Relaxed surfaces of Hf11N10Ge2 (P-3m1)

Miller indices refer to the conventional cell with roughly a = 3.2 Å, c = 33.1 Å. A slab's termination, or an adsorbate's site, needn't be the most stable one. Unless it was free, the lattice is the bulk crystal's, which may come from another functional.

A (0001) slab (2 Ge, 11 Hf and 10 N atoms), relaxed in r2SCAN with the first 17 atoms held:
23
Lattice="3.1663 0 0 -1.5832 2.7421 0 0 0 46.2422" pbc="T T F"
Hf 0 0 12.413
N 0 1.828 13.7
Hf 1.583 0.914 15.112
N 0 1.828 16.521
Hf 0 0 17.768
N 1.583 0.914 19.037
Hf 0 1.828 20.451
N 1.583 0.914 21.863
Hf 0 0 23.121
N 0 1.828 24.379
Hf 1.583 0.914 25.791
N 0 1.828 27.206
Hf 0 0 28.474
N 1.583 0.914 29.721
Hf 0 1.828 31.13
N 1.583 0.914 32.542
Hf 0 0 33.829
Ge 1.583 0.914 7.461
Hf 0 1.828 9.792
N 1.583 0.914 11.163
N 0 1.828 35.079
Hf 1.583 0.914 36.45
Ge 0 1.828 38.781
